Relaxed point defects in Pb5Zr4TiO15 (Cm)

Each is one defect in a periodic cell, named by the atoms that it adds and removes. Nearby atoms may have rearranged, and its site needn't be the most stable one. Unless it was free, the lattice is the bulk crystal's, which may come from another functional.

Ag in place of one Pb atom (AgO75Pb24Ti5Zr20, atomic moments summing to 0.9 μB), relaxed in r2SCAN:
125
Lattice="-2.9797 -8.7986 -0.0044 -8.939 2.9329 -0.0131 -2.6842 -2.9329 -20.5685" pbc="T T T"
Pb -8.651 -3.025 -20.517
Pb -8.656 -8.979 -20.439
O -12.012 -3.094 -20.361
O -12.173 -8.972 -20.347
O -6.253 -8.951 -20.303
Ag -14.013 -7.826 -20.344
O -9.309 -5.699 -20.324
O -6.244 -2.77 -20.327
O -7.616 -7.343 -18.367
Zr -11.974 -8.824 -18.261
Zr -9.002 -5.913 -18.289
Zr -6.006 -2.979 -18.283
Zr -12.007 -2.908 -18.349
Zr -6.078 -8.754 -18.178
O -13.724 -7.478 -18.203
O -10.701 -7.23 -18.172
O -7.742 -4.257 -18.222
O -7.789 -10.118 -18.142
O -4.662 -4.463 -18.132
O -7.673 -1.512 -18.087
O -4.635 -7.327 -18.038
O -10.65 -4.428 -18.036
O -10.574 -1.499 -17.943
Pb -8.881 -2.976 -16.52
Pb -11.692 -5.83 -16.413
Pb -8.822 -9.077 -16.239
O -9.23 -5.872 -16.153
Pb -5.652 -5.902 -16.222
Pb -2.747 -3.125 -16.241
O -12.23 -8.711 -16.132
O -6.374 -8.744 -16.127
O -3.33 -5.805 -16.1
O -6.253 -2.847 -16.144
Zr -6.095 -8.792 -14.08
Zr -9.056 -5.862 -14.12
Zr -12.019 -2.93 -14.068
Zr -6.121 -2.942 -14.105
O -10.757 -1.344 -14.081
O -4.842 -1.329 -14.053
Zr -9.057 0.021 -14.09
O -4.809 -7.215 -14.041
O -10.716 -4.463 -13.969
O -4.79 -4.464 -13.977
O -4.771 -10.307 -13.923
O -10.7 -7.26 -13.916
O -7.743 -4.32 -13.929
O -7.743 -1.507 -13.895
O -7.717 -7.355 -13.834
Pb -8.807 -8.757 -12.169
Pb -5.832 -5.812 -12.182
Pb -11.73 -5.854 -12.138
Pb -8.755 -2.923 -12.127
Pb -2.814 -2.832 -12.107
O -6.382 -8.904 -11.942
O -3.405 -5.858 -11.941
O -9.371 -5.834 -11.93
O -6.356 -2.964 -11.925
O -9.406 -0.011 -11.936
Ti -6.019 -8.815 -10.086
O -10.849 -7.329 -10.061
O -7.866 -7.347 -10.058
Ti -8.985 -5.887 -10.094
Ti -3.049 -5.838 -10.083
Ti -5.985 -2.965 -10.077
Ti -8.996 0.024 -10.087
O -4.903 -7.37 -10.029
O -10.865 -4.384 -10.004
O -7.867 -4.416 -10.01
O -4.864 -4.416 -9.994
O -10.843 -1.487 -9.982
O -7.879 -1.451 -10.033
O -4.879 -1.496 -9.983
O -1.905 -1.481 -9.992
Pb -11.841 -5.792 -8.358
Pb -8.867 -2.904 -8.379
Pb -5.875 -0.054 -8.357
Pb -5.881 -5.908 -8.319
Pb -2.862 -2.944 -8.26
O -9.434 -5.923 -8.155
O -3.509 -5.924 -8.159
O -6.478 -2.912 -8.161
O -6.471 -8.772 -8.149
O -9.393 -0.003 -8.143
Zr -6.212 -8.833 -6.087
Zr -9.213 -5.856 -6.105
Zr -3.232 -5.893 -6.098
O -10.879 -4.509 -6.068
Zr -6.222 -2.923 -6.109
Zr -9.179 -0.034 -6.079
O -4.96 -7.228 -5.984
O -4.927 -4.483 -6.026
O -1.963 -4.314 -6.046
O -1.919 -1.559 -6.008
O -4.943 -1.351 -6.038
O -7.835 -4.376 -5.933
O -7.905 -1.588 -5.942
O -7.833 -7.353 -5.821
O -7.81 1.457 -5.795
Pb -6.092 -5.863 -4.376
Pb -2.957 -2.958 -4.2
Pb -5.951 0.045 -4.168
Pb -8.87 -3.002 -4.071
Pb -11.816 -5.965 -4.047
O -3.492 -5.799 -3.992
O -9.443 -5.699 -3.965
O -9.577 -0.06 -3.972
O -3.478 -0.13 -3.954
O -6.426 -2.964 -3.943
O -7.887 1.502 -2.165
Zr -3.359 -5.882 -1.994
O -7.968 -7.485 -1.928
Zr -9.231 -5.917 -1.905
O -10.932 -4.492 -1.87
Zr -6.278 -2.977 -1.9
O -7.959 -1.563 -1.879
Zr -3.265 0.001 -1.926
Zr -9.242 0.068 -1.911
O -5.033 -7.183 -1.826
O -7.904 -4.353 -1.799
O -2.004 -1.596 -1.759
O -1.998 -4.369 -1.73
O -4.833 -4.369 -1.586
O -4.892 -1.459 -1.618
Pb -3.195 -3.009 -0.205
Pb -8.954 -2.686 -0.022

Ag in place of one Pb atom (AgO75Pb24Ti5Zr20, charge +3), loosely relaxed in r2SCAN:
125
Lattice="-2.9797 -8.7986 -0.0044 -8.939 2.9329 -0.0131 -2.6842 -2.9329 -20.5685" pbc="T T T"
Pb -8.627 -8.736 -20.515
Pb -5.721 -6.094 -20.42
Pb -11.624 -6.029 -20.422
O -6.271 -8.785 -20.328
O -12.23 -8.679 -20.345
O -9.137 -5.857 -20.321
O -6.172 -3.069 -20.312
O -12.258 -2.731 -20.318
Zr -11.967 -8.834 -18.293
Zr -6.041 -8.813 -18.274
O -10.721 -7.209 -18.257
O -4.786 -7.187 -18.301
Zr -9.002 -5.871 -18.265
Zr -6.044 -2.953 -18.281
Zr -11.984 -2.913 -18.268
O -7.736 -7.441 -18.156
O -10.692 -4.47 -18.227
O -7.652 -1.528 -18.156
O -7.68 -10.215 -18.121
O -13.62 -7.365 -18.103
O -10.678 -1.356 -18.125
O -7.647 -4.374 -17.969
O -4.672 -4.43 -17.914
Pb -11.798 -5.882 -16.492
Pb -8.731 -8.917 -16.363
Pb -5.759 -5.824 -16.365
Pb -2.786 -2.869 -16.393
Pb -8.699 -2.918 -16.323
O -6.268 -8.803 -16.131
O -12.147 -8.715 -16.134
O -9.423 -5.896 -16.108
O -12.248 -3.182 -16.131
O -6.323 -2.783 -16.109
Zr -6.069 -8.818 -14.097
Zr -9.011 -5.871 -14.134
Zr -3.146 -5.846 -14.101
O -4.821 -4.557 -14.145
O -7.84 -4.251 -14.113
Zr -6.084 -2.959 -14.098
O -10.678 -1.48 -14.113
Zr -9.131 -0.011 -14.101
O -4.832 -10.41 -13.951
O -7.749 -7.399 -13.994
O -7.708 -1.469 -13.85
O -4.785 -1.41 -13.946
O -4.682 -7.376 -13.722
O -10.825 -7.177 -13.624
O -10.743 -4.475 -13.618
Pb -8.851 -8.875 -12.206
Pb -2.93 -2.854 -12.152
Pb -8.8 -2.847 -12.185
Pb -5.807 -6.018 -12.118
O -6.467 -8.833 -11.969
Pb -11.341 -5.782 -12.002
O -9.511 -0.187 -11.968
O -9.135 -5.828 -11.882
O -3.431 -5.62 -11.937
O -6.351 -3.056 -11.926
O -11.093 -7.19 -10.346
O -11.003 -4.426 -10.295
Ti -9.162 -0.047 -10.155
Ti -6.083 -8.844 -10.147
O -4.928 -7.399 -10.116
Ti -3.09 -5.721 -10.114
Ti -5.979 -3.067 -10.091
O -2.018 -1.539 -10.113
O -7.78 -7.373 -9.96
Ti -8.771 -5.882 -10.022
O -4.937 -1.516 -10.044
O -7.901 -1.342 -9.994
O -7.666 -4.432 -9.877
O -4.771 -4.437 -9.903
O -10.794 -1.463 -9.898
Pb -11.904 -5.835 -8.42
Pb -6.006 -0.285 -8.371
Pb -5.809 -6.017 -8.283
O -6.411 -8.892 -8.167
O -3.438 -6.046 -8.182
O -9.5 -5.849 -8.222
Pb -8.818 -2.953 -8.207
Pb -2.886 -2.887 -8.235
O -9.389 0.251 -8.179
O -6.416 -2.797 -8.142
O -10.724 -1.454 -6.331
Zr -6.299 -8.768 -6.174
Zr -9.211 -5.941 -6.133
Zr -3.159 -5.783 -6.12
O -7.913 -4.281 -6.069
Zr -6.171 -2.974 -6.083
Zr -9.163 -0.009 -6.141
O -4.889 -7.314 -5.975
O -4.907 -4.542 -6.037
O -7.869 -1.527 -6.019
O -5.001 -1.309 -6.017
O -10.814 -7.258 -5.948
O -10.791 -4.422 -5.945
O -1.979 -1.591 -5.926
O -7.759 -7.313 -5.847
Pb -5.888 -5.952 -4.275
Pb -8.955 -3.056 -4.299
Pb -11.791 -5.555 -4.146
Pb -5.978 -0.222 -4.105
O -3.445 -5.96 -3.989
O -9.402 -5.717 -3.974
O -6.508 -2.878 -3.98
O -9.523 -0.067 -3.953
Ag -2.169 -1.756 -3.938
O -3.458 -0.19 -3.939
Zr -9.242 -5.86 -1.924
Zr -3.281 -5.851 -1.936
O -10.979 -4.544 -1.876
Zr -6.256 -2.989 -1.921
O -2.031 -1.599 -1.944
O -7.93 -7.402 -1.802
O -4.971 -7.261 -1.771
O -4.913 -4.474 -1.759
O -5.064 -1.32 -1.846
Zr -9.26 -0.097 -1.826
Zr -3.358 0.06 -1.751
O -7.937 -4.301 -1.74
O -7.835 -1.467 -1.673
O -7.881 1.458 -1.683
O -1.894 -4.419 -1.558
Pb -6.239 -0.12 -0.161
Pb -8.942 2.889 -0.019

Ag in place of one Pb atom (AgO75Pb24Ti5Zr20, charge +2, atomic moments summing to 0.9 μB), loosely relaxed in r2SCAN:
125
Lattice="-2.9797 -8.7986 -0.0044 -8.939 2.9329 -0.0131 -2.6842 -2.9329 -20.5685" pbc="T T T"
Pb -11.615 -6.012 -20.526
Pb -8.603 -2.959 -20.526
O -12.272 -8.709 -20.358
O -6.171 -8.889 -20.328
O -9.211 -5.764 -20.32
O -6.191 -3.053 -20.314
O -12.195 -2.933 -20.333
Zr -11.992 -8.785 -18.333
Zr -6.026 -8.783 -18.307
O -10.761 -7.153 -18.328
Zr -8.993 -5.905 -18.293
Zr -11.995 -2.936 -18.308
Zr -6.044 -2.939 -18.276
O -7.737 -1.595 -18.305
O -7.723 -7.477 -18.19
O -13.656 -7.416 -18.077
O -4.672 -7.268 -18.065
O -7.677 -4.362 -18.072
O -10.665 -1.38 -18.108
O -7.582 -10.304 -18.045
O -10.584 -4.386 -18.002
O -4.623 -4.405 -18.008
Pb -8.847 -2.937 -16.55
Pb -3.056 -2.914 -16.645
Pb -11.743 -5.811 -16.436
Pb -8.679 -8.728 -16.276
Pb -5.665 -5.929 -16.262
O -11.943 -8.818 -16.189
O -6.317 -8.719 -16.11
O -9.332 -6.084 -16.128
O -12.225 -2.93 -16.087
O -6.354 -2.841 -16.118
Zr -9.074 -0.004 -14.26
Zr -6.052 -8.732 -14.068
Zr -9.102 -5.919 -14.089
Zr -11.983 -2.977 -14.063
Zr -6.259 -2.938 -14.119
O -4.655 -10.271 -14.014
O -7.828 -7.511 -14.018
O -4.805 -7.161 -14.027
O -10.75 -4.551 -14.027
O -7.76 -4.388 -14.002
O -4.727 -4.39 -13.9
O -4.734 -1.464 -13.858
O -10.583 -1.433 -13.799
O -10.732 -7.378 -13.661
O -7.702 -1.457 -13.721
Ag -3.196 -2.916 -13.333
Pb -8.902 -8.857 -12.212
Pb -11.786 -5.905 -12.052
Pb -5.756 -5.736 -12.078
O -6.322 -8.695 -11.955
Pb -8.808 -3.054 -12.017
O -3.401 -5.913 -11.921
O -9.281 -5.829 -11.905
O -6.402 -3.088 -11.905
O -10.25 0.772 -11.284
O -7.94 -1.426 -10.221
Ti -6.158 -8.602 -10.14
O -10.803 -7.347 -10.068
Ti -8.961 -5.924 -10.068
Ti -2.996 -5.839 -10.083
Ti -5.978 -2.925 -10.093
O -4.896 -1.466 -10.051
O -1.857 -1.5 -10.057
O -7.76 -7.357 -9.956
O -4.912 -7.31 -9.986
O -10.832 -4.392 -10.004
O -7.875 -4.427 -9.95
O -4.814 -4.361 -9.917
O -10.765 -1.53 -9.909
Ti -9.009 0.026 -9.946
Pb -3.016 -3.02 -8.444
Pb -11.817 -5.772 -8.321
Pb -8.869 -3.015 -8.318
O -6.359 -8.967 -8.179
O -9.461 -5.868 -8.156
Pb -5.827 -5.836 -8.217
O -6.468 -2.801 -8.167
Pb -5.838 -0.113 -8.249
O -3.444 -5.92 -8.13
O -9.333 0.015 -8.112
Zr -6.165 -8.844 -6.112
O -7.859 -7.421 -6.053
Zr -9.153 -5.859 -6.101
Zr -3.196 -5.861 -6.075
O -4.895 -4.492 -6.084
O -7.889 -4.286 -6.088
Zr -6.203 -2.959 -6.084
Zr -9.18 -0.001 -6.065
O -4.912 -7.245 -5.981
O -10.885 -4.53 -5.979
O -10.834 -1.394 -5.966
O -4.903 -1.376 -5.987
O -10.8 -7.298 -5.873
O -7.813 -1.5 -5.831
O -1.828 -1.503 -5.827
Pb -5.966 0.029 -4.31
Pb -11.855 -5.895 -4.206
Pb -5.913 -5.942 -4.203
Pb -2.879 -2.964 -4.086
Pb -8.862 -2.821 -4.118
O -9.365 -5.881 -3.968
O -3.542 -5.818 -3.961
O -6.446 -3.054 -3.959
O -3.511 0.084 -3.972
O -9.46 -0.091 -3.928
Zr -9.218 -5.893 -1.933
Zr -3.262 -5.869 -1.904
O -10.89 -4.478 -1.85
Zr -6.241 -2.932 -1.914
O -7.945 -1.614 -1.898
Zr -9.197 -0.026 -1.882
Zr -3.284 -0.001 -1.947
O -4.966 -7.229 -1.794
O -2.011 -4.279 -1.809
O -1.959 -1.545 -1.82
O -4.911 -1.413 -1.774
O -7.906 1.533 -1.788
O -4.914 -4.459 -1.656
O -7.884 -7.397 -1.644
O -7.855 -4.393 -1.647
Pb -3.01 -8.749 -0.071
Pb -6.016 -5.862 -0.082
Pb -3.042 -2.877 -0.106

Rh in place of one Zr atom (O75Pb25RhTi5Zr19, charge -1), loosely relaxed in r2SCAN:
125
Lattice="-2.9797 -8.7986 -0.0044 -8.939 2.9329 -0.0131 -2.6842 -2.9329 -20.5685" pbc="T T T"
Pb -11.613 -5.979 -20.542
Pb -8.585 -2.909 -20.484
Pb -11.597 -0.005 -20.52
O -12.235 -2.913 -20.359
O -12.227 -8.786 -20.321
O -6.255 -8.816 -20.346
O -9.232 -5.865 -20.319
O -6.192 -2.976 -20.312
Zr -11.976 -8.809 -18.273
Zr -6.047 -8.792 -18.319
Zr -8.998 -5.878 -18.281
Zr -12.002 -2.943 -18.319
Zr -6.008 -2.934 -18.273
O -13.68 -7.413 -18.167
O -10.712 -7.226 -18.18
O -7.706 -1.563 -18.194
O -10.726 -1.359 -18.192
O -7.663 -10.214 -18.052
O -7.682 -7.401 -18.085
O -4.716 -7.266 -18.104
O -10.676 -4.462 -18.139
O -4.71 -4.478 -18.082
O -7.694 -4.328 -18.135
Pb -5.728 -5.921 -16.37
Pb -11.696 -5.812 -16.384
Pb -2.792 -2.919 -16.43
Pb -8.647 -8.82 -16.28
Pb -8.683 -2.979 -16.309
O -6.271 -8.787 -16.114
O -9.308 -5.846 -16.137
O -12.252 -2.954 -16.139
O -6.32 -2.916 -16.123
O -9.301 -0.008 -16.15
Zr -6.065 -8.798 -14.074
Zr -9.061 -5.862 -14.093
Zr -12.042 -2.936 -14.108
Zr -6.074 -2.925 -14.077
Zr -9.066 0.005 -14.116
O -7.75 -7.4 -13.969
O -10.736 -4.474 -13.963
O -7.769 -4.3 -14.001
O -7.765 -1.54 -13.979
O -4.777 -1.369 -13.982
O -4.761 -10.336 -13.892
O -10.739 -7.256 -13.948
O -4.776 -7.236 -13.943
O -4.739 -4.438 -13.888
O -10.734 -1.392 -13.939
Pb -11.743 -5.873 -12.159
Pb -2.819 -2.979 -12.17
Pb -8.781 -2.893 -12.17
Pb -8.751 -8.74 -12.111
Pb -5.756 -5.848 -12.103
O -6.379 -8.782 -11.919
O -3.371 -5.887 -11.898
O -9.353 -5.849 -11.941
O -6.402 -2.902 -11.939
O -9.344 -0.064 -11.931
Ti -5.978 -8.825 -10.07
Ti -2.971 -5.953 -10.053
Ti -9.007 -5.778 -10.073
Ti -6.016 -2.879 -10.081
Ti -8.992 -0.026 -10.092
O -10.859 -7.368 -10.037
O -7.878 -7.273 -10.005
O -4.868 -7.334 -10.01
O -10.79 -4.439 -10.002
O -7.872 -4.373 -9.978
O -4.933 -4.369 -10.024
O -10.802 -1.518 -9.969
O -7.832 -1.467 -10
O -1.872 -1.475 -9.994
O -4.871 -1.439 -10.028
Pb -5.881 -5.854 -8.404
Pb -2.807 -2.996 -8.28
Pb -5.86 0.103 -8.339
O -6.425 -8.78 -8.152
Pb -11.835 -6.152 -8.22
Pb -8.825 -2.74 -8.245
O -9.449 -5.942 -8.134
O -3.474 -5.844 -8.141
O -6.437 -2.906 -8.138
O -9.389 0.01 -8.12
Zr -6.215 -8.83 -6.076
Zr -3.23 -5.903 -6.102
Zr -9.166 -5.821 -6.102
Zr -6.178 -2.949 -6.104
O -7.893 -7.42 -6.029
O -10.882 -4.533 -5.956
O -4.869 -4.458 -5.963
O -7.889 -4.291 -5.997
O -1.845 -1.51 -5.977
O -10.8 -1.444 -5.987
O -4.888 -1.391 -5.963
Rh -9.311 -0.013 -6.039
O -7.869 1.454 -5.951
O -4.886 -7.259 -5.911
O -7.848 -1.469 -5.936
Pb -6.246 0.034 -4.495
Pb -11.938 -6.055 -4.326
Pb -8.915 -2.731 -4.275
Pb -5.886 -5.92 -4.161
Pb -2.892 -3.05 -4.151
O -9.443 -5.963 -3.975
O -3.504 -5.777 -3.954
O -6.498 -2.917 -3.962
O -9.387 -0.035 -3.976
O -3.479 0.058 -3.976
Zr -9.263 -5.885 -1.954
Zr -3.327 0.007 -1.983
Zr -3.275 -5.888 -1.902
Zr -6.283 -2.908 -1.932
Zr -9.244 -0.006 -1.89
O -5.006 -7.2 -1.847
O -4.96 -4.449 -1.756
O -2.041 -4.263 -1.844
O -7.984 -1.591 -1.792
O -1.991 -1.533 -1.816
O -7.938 1.54 -1.75
O -10.866 -4.444 -1.747
O -7.882 -4.397 -1.686
O -4.921 -1.422 -1.692
O -7.906 -7.38 -1.646
Pb -6.069 -5.842 -0.138
Pb -3.079 -2.836 -0.109

Rh in place of one Zr atom (O75Pb25RhTi5Zr19, charge +1, atomic moments summing to 1.9 μB), relaxed in r2SCAN:
125
Lattice="-2.9797 -8.7986 -0.0044 -8.939 2.9329 -0.0131 -2.6842 -2.9329 -20.5685" pbc="T T T"
Pb -8.607 -8.884 -20.453
O -12.126 -8.846 -20.354
Pb -5.608 -5.927 -20.409
O -6.213 -8.744 -20.307
O -9.251 -5.842 -20.32
O -12.141 -3.036 -20.301
O -6.33 -2.847 -20.313
Zr -12.01 -8.81 -18.378
O -7.727 -10.138 -18.251
Zr -6.013 -8.831 -18.256
Zr -9.005 -5.822 -18.271
Zr -11.946 -2.938 -18.252
Zr -6.055 -2.928 -18.27
O -4.765 -7.21 -18.16
O -4.724 -4.48 -18.213
O -7.685 -7.382 -18.117
O -10.637 -7.341 -18.055
O -10.728 -4.552 -18.091
O -7.652 -4.358 -18.126
O -13.582 -7.386 -18.03
O -7.687 -1.511 -18.033
O -10.633 -1.406 -18.035
Pb -5.814 -5.844 -16.492
Pb -8.831 -8.702 -16.449
Pb -11.689 -6.003 -16.359
Pb -2.701 -2.943 -16.277
Pb -8.697 -2.652 -16.197
O -6.311 -8.795 -16.132
O -9.287 -6.002 -16.095
O -3.362 -5.824 -16.12
O -6.245 -2.922 -16.114
O -9.273 -0.091 -15.996
Zr -6.104 -8.804 -14.125
Zr -8.989 -5.792 -14.092
Zr -12.058 -2.982 -14.129
Zr -6.012 -2.948 -14.09
O -7.88 -1.492 -14.056
O -4.739 -10.376 -13.992
O -10.912 -7.438 -13.975
O -10.761 -4.556 -13.999
O -7.727 -4.292 -13.976
O -10.656 -1.388 -14
Rh -9.182 -0.014 -14.042
O -7.729 -7.391 -13.919
O -4.741 -7.273 -13.903
O -4.693 -4.422 -13.882
O -4.738 -1.394 -13.892
Pb -11.803 -5.893 -12.197
Pb -8.774 -2.766 -12.153
Pb -8.767 -8.768 -12.142
Pb -5.767 -5.936 -12.102
Pb -2.843 -2.966 -12.141
O -9.424 -5.938 -11.989
O -6.419 -2.832 -11.958
O -9.336 -0.068 -11.996
O -6.355 -8.799 -11.929
O -3.351 -5.877 -11.932
Ti -5.982 -8.841 -10.095
O -7.89 -7.303 -10.055
Ti -2.995 -5.904 -10.087
Ti -9.013 -5.831 -10.133
O -7.886 -4.396 -10.057
O -4.905 -4.366 -10.066
Ti -6.007 -2.9 -10.108
Ti -9.011 -0.002 -10.092
O -10.87 -7.36 -10.026
O -4.875 -7.336 -10.032
O -10.814 -4.422 -10.009
O -10.824 -1.489 -10.028
O -7.878 -1.464 -10.012
O -4.866 -1.451 -10.028
O -1.874 -1.49 -10.023
Pb -5.863 -5.87 -8.378
Pb -8.839 -2.925 -8.352
Pb -5.858 0.063 -8.379
Pb -11.808 -5.914 -8.318
Pb -2.875 -2.991 -8.288
O -6.452 -8.766 -8.165
O -9.414 -5.906 -8.166
O -3.479 -5.832 -8.163
O -6.448 -2.936 -8.163
O -9.417 -0.016 -8.156
Zr -6.198 -8.78 -6.107
Zr -9.177 -5.875 -6.105
Zr -3.222 -5.887 -6.097
Zr -6.211 -2.909 -6.109
Zr -9.171 -0.01 -6.081
O -10.877 -7.238 -5.982
O -4.917 -7.218 -5.999
O -10.846 -4.473 -5.995
O -1.962 -4.287 -5.998
O -1.935 -1.547 -6.003
O -7.884 -7.427 -5.927
O -4.876 -4.441 -5.91
O -7.854 -4.345 -5.937
O -7.872 -1.549 -5.948
O -4.865 -1.41 -5.916
Pb -3.01 -2.912 -4.306
Pb -11.855 -5.854 -4.171
Pb -5.919 -5.788 -4.211
Pb -8.852 -3 -4.129
Pb -5.869 0 -4.129
O -3.501 -5.898 -3.955
O -9.484 -5.838 -3.97
O -9.5 0.037 -3.971
O -6.477 -2.96 -3.944
O -3.45 -0.034 -3.938
O -7.95 -7.428 -1.857
Zr -9.235 -5.853 -1.909
Zr -3.283 -5.84 -1.908
Zr -6.242 -2.972 -1.888
Zr -9.26 -0.009 -1.945
Zr -3.282 -0.019 -1.89
O -10.947 -4.502 -1.782
O -4.982 -4.538 -1.811
O -7.988 -4.261 -1.84
O -7.908 -1.513 -1.778
O -4.95 -1.397 -1.77
O -7.954 1.557 -1.795
O -1.954 -4.327 -1.736
O -4.888 -7.33 -1.624
O -1.891 -1.478 -1.593
Pb -0.192 -0.012 -0.18
Pb -6.003 -0.009 -0.072
Pb -8.959 -2.819 -0.025

Rh in place of one Zr atom (O75Pb25RhTi5Zr19, charge +3, atomic moments summing to 1.9 μB), loosely relaxed in r2SCAN:
125
Lattice="-2.9797 -8.7986 -0.0044 -8.939 2.9329 -0.0131 -2.6842 -2.9329 -20.5685" pbc="T T T"
Pb -8.598 -8.84 -20.498
Pb -5.626 -5.885 -20.512
O -12.177 -8.774 -20.37
O -6.186 -8.794 -20.305
O -9.227 -5.789 -20.302
O -12.152 -2.998 -20.31
O -6.305 -2.923 -20.294
Zr -12.022 -8.769 -18.417
Zr -6.004 -8.822 -18.263
Zr -9.013 -5.83 -18.253
Zr -11.957 -2.934 -18.268
Zr -6.027 -2.92 -18.274
O -7.712 -10.148 -18.191
O -7.657 -7.356 -18.122
O -10.67 -7.288 -18.087
O -4.726 -7.235 -18.111
O -10.724 -4.526 -18.067
O -4.725 -4.469 -18.124
O -13.591 -7.401 -17.952
O -7.752 -4.244 -17.982
O -7.682 -1.457 -18.038
O -10.617 -1.407 -17.998
Pb -8.779 -8.739 -16.409
Pb -11.702 -5.913 -16.372
Pb -5.773 -5.915 -16.425
Pb -2.765 -2.981 -16.317
Pb -8.612 -2.654 -16.292
O -6.323 -8.77 -16.117
O -9.312 -5.997 -16.089
O -3.339 -5.852 -16.106
O -6.283 -2.807 -16.083
O -9.3 -0.163 -15.921
Zr -6.112 -8.827 -14.113
Zr -8.985 -5.788 -14.101
Zr -12.054 -3.002 -14.116
Zr -5.989 -2.982 -14.057
O -4.722 -10.428 -14.012
O -10.924 -7.467 -13.973
O -10.776 -4.591 -13.982
O -7.761 -4.247 -14.01
O -7.95 -1.44 -14.006
Rh -9.212 -0.039 -14.026
O -7.717 -7.381 -13.919
O -4.754 -7.289 -13.913
O -4.693 -4.443 -13.927
O -10.674 -1.405 -13.941
O -4.776 -1.375 -13.908
Pb -11.783 -5.917 -12.174
Pb -8.763 -8.764 -12.133
Pb -5.787 -6.01 -12.078
Pb -2.848 -3.06 -12.052
Pb -8.777 -2.851 -12.051
O -9.426 -5.974 -12
O -6.431 -2.824 -11.968
O -9.367 -0.019 -12.028
O -6.358 -8.789 -11.933
O -3.388 -5.868 -11.94
Ti -5.978 -8.861 -10.094
Ti -9.025 -5.863 -10.131
Ti -3.02 -5.923 -10.094
O -10.845 -4.445 -10.063
O -7.932 -4.379 -10.105
O -4.909 -4.376 -10.063
Ti -5.996 -2.908 -10.11
O -10.86 -1.488 -10.073
O -7.913 -1.461 -10.054
Ti -9.011 0.022 -10.068
O -10.853 -7.358 -10.021
O -7.88 -7.302 -10.049
O -4.882 -7.341 -10.049
O -4.857 -1.458 -10.032
O -1.872 -1.515 -10.041
Pb -11.801 -5.877 -8.292
Pb -5.855 -5.887 -8.347
Pb -2.871 -2.997 -8.267
Pb -8.839 -2.938 -8.344
Pb -5.836 0.038 -8.35
O -6.433 -8.781 -8.174
O -9.42 -5.862 -8.178
O -3.466 -5.87 -8.169
O -6.468 -2.922 -8.189
O -9.414 -0.03 -8.167
Zr -6.178 -8.792 -6.111
Zr -9.164 -5.872 -6.114
Zr -3.21 -5.882 -6.098
Zr -6.199 -2.913 -6.128
Zr -9.156 -0.006 -6.085
O -7.867 -7.42 -5.964
O -10.859 -7.239 -6.001
O -4.911 -7.218 -6.003
O -10.843 -4.478 -5.988
O -4.886 -4.457 -5.983
O -7.853 -4.329 -5.957
O -1.953 -4.285 -6.016
O -1.925 -1.56 -6.017
O -4.879 -1.387 -5.962
O -7.863 -1.548 -5.941
Pb -5.927 -5.804 -4.258
Pb -2.967 -2.928 -4.27
Pb -11.833 -5.851 -4.167
Pb -8.848 -2.983 -4.162
Pb -5.878 -0.003 -4.188
O -9.448 -5.85 -3.981
O -3.518 -5.843 -3.967
O -6.446 -2.973 -3.96
O -9.495 0.028 -3.978
O -3.46 -0.029 -3.953
Zr -9.217 -5.854 -1.925
Zr -3.273 -5.835 -1.925
Zr -6.236 -2.964 -1.905
Zr -9.236 -0.002 -1.947
Zr -3.287 -0.005 -1.91
O -7.925 -7.414 -1.8
O -10.949 -4.5 -1.845
O -7.967 -4.259 -1.808
O -7.893 -1.51 -1.778
O -4.941 -1.394 -1.765
O -7.943 1.568 -1.812
O -4.967 -4.522 -1.736
O -1.968 -4.298 -1.743
O -4.89 -7.318 -1.633
O -1.899 -1.479 -1.623
Pb -0.185 0.016 -0.201
Pb -6.004 -0.039 -0.072
Pb -8.936 -2.845 -0.024
